Relaxed structures: In0.75Al0.25As/GaSb on AlAs0.25Sb0.75(001)

Each layer is strained to the substrate's lattice, and an alloy is one quasirandom cell.

Bulk In0.75Al0.25As, strained in its (001) plane (4 Al, 16 As and 12 In atoms), relaxed in r2SCAN+rVV10:
32
Lattice="8.5419 0 0 0 8.5419 0 0 0 11.8111" pbc="T T T"
In 4.287 0.021 0.711
In 8.525 0.023 0.701
Al 4.289 4.253 0.717
In 8.527 4.25 0.706
As 2.246 4.259 2.123
As 2.144 0.007 2.212
As 6.297 4.27 2.151
As 6.399 8.541 2.241
In 2.197 2.155 3.713
In 6.346 2.156 3.719
In 2.198 6.383 3.719
In 6.35 6.384 3.725
As 0.001 2.144 5.14
As 8.536 6.398 5.169
As 4.27 2.135 5.348
As 4.286 6.405 5.374
Al 4.287 0.017 6.682
In 8.519 0.017 6.674
Al 4.288 4.254 6.675
In 8.519 4.255 6.67
As 2.234 4.27 8.029
As 2.242 0.001 8.059
As 6.291 0.1 8.147
As 6.302 4.171 8.118
In 2.186 2.152 9.573
Al 6.353 2.154 9.569
In 2.192 6.389 9.569
In 6.353 6.391 9.566
As 8.441 2.138 10.927
As 0.002 6.407 11.015
As 4.373 2.238 11.072
As 4.273 6.306 11.163

A superlattice of the two layers (5 Al, 24 As, 24 Ga, 19 In and 24 Sb atoms), relaxed in r2SCAN:
96
Lattice="8.5419 0 0 0 8.5419 0 0 0 36.2387" pbc="T T T"
In 0.004 4.277 0.738
Al 4.266 4.277 0.72
In 0.006 8.536 0.743
In 4.266 8.536 0.675
As 6.288 4.276 2.137
As 2.253 4.286 2.157
As 2.165 8.526 2.239
As 6.378 8.537 2.218
In 2.205 2.152 3.711
In 6.337 2.153 3.704
In 6.341 6.389 3.721
In 2.207 6.389 3.767
As 8.539 2.146 5.122
As 8.523 6.398 5.173
As 4.274 2.136 5.346
As 4.299 6.406 5.393
Al 4.288 0.021 6.681
In 8.512 0.023 6.666
Al 4.29 4.251 6.674
In 8.513 4.25 6.665
As 2.241 0.001 8.044
As 2.234 4.269 8.017
As 6.287 0.103 8.139
As 6.298 4.169 8.112
In 2.193 2.15 9.557
Al 6.348 2.153 9.553
In 2.2 6.39 9.555
In 6.346 6.392 9.552
As 8.439 2.137 10.884
As 0.001 6.409 10.98
As 4.377 2.235 11.062
As 4.275 6.31 11.161
In 4.292 0.026 12.527
In 8.519 0.028 12.465
Al 4.292 4.248 12.516
In 8.521 4.247 12.464
As 2.225 4.244 13.885
As 6.316 4.265 13.933
As 2.117 0.021 13.987
As 6.424 0.003 14.038
In 2.148 2.161 15.497
In 6.395 2.163 15.515
In 2.149 6.377 15.45
In 6.396 6.377 15.504
As 0.006 2.158 17.031
As 0.015 6.383 17.01
As 4.257 6.4 17.037
As 4.266 2.14 17.058
Ga 0.005 8.538 18.323
Ga 0.006 4.275 18.361
Ga 4.266 4.274 18.37
Ga 4.266 8.537 18.358
Sb 2.134 4.273 19.903
Sb 6.409 4.275 19.891
Sb 2.127 8.539 19.885
Sb 6.415 8.537 19.873
Ga 2.133 2.131 21.423
Ga 6.411 2.131 21.412
Ga 2.133 6.41 21.427
Ga 6.411 6.41 21.42
Sb 4.275 2.133 22.954
Sb 8.54 2.134 22.96
Sb -0.001 6.407 22.964
Sb 4.274 6.409 22.958
Ga 0 0.001 24.497
Ga 4.273 0.001 24.495
Ga 0 4.27 24.497
Ga 4.273 4.27 24.495
Sb 2.137 0 26.028
Sb 6.407 0 26.03
Sb 2.135 4.27 26.033
Sb 6.408 4.27 26.036
Ga 2.135 2.131 27.568
Ga 6.409 2.131 27.569
Ga 2.135 6.41 27.568
Ga 6.409 6.41 27.569
Sb 0.001 2.124 29.109
Sb 4.272 2.132 29.1
Sb 0.001 6.417 29.111
Sb 4.272 6.409 29.101
Ga 4.272 0.001 30.643
Ga 0 4.27 30.627
Ga 4.272 4.27 30.63
Ga 0 0.001 30.674
Sb 2.154 0.001 32.198
Sb 6.389 0.002 32.201
Sb 2.135 4.269 32.157
Sb 6.409 4.268 32.16
Ga 2.154 2.153 33.719
Ga 6.39 2.153 33.726
Ga 2.153 6.388 33.713
Ga 6.39 6.388 33.716
Sb 0.004 2.135 35.222
Sb 0.002 6.407 35.211
Sb 4.267 2.231 35.28
Sb 4.27 6.31 35.268
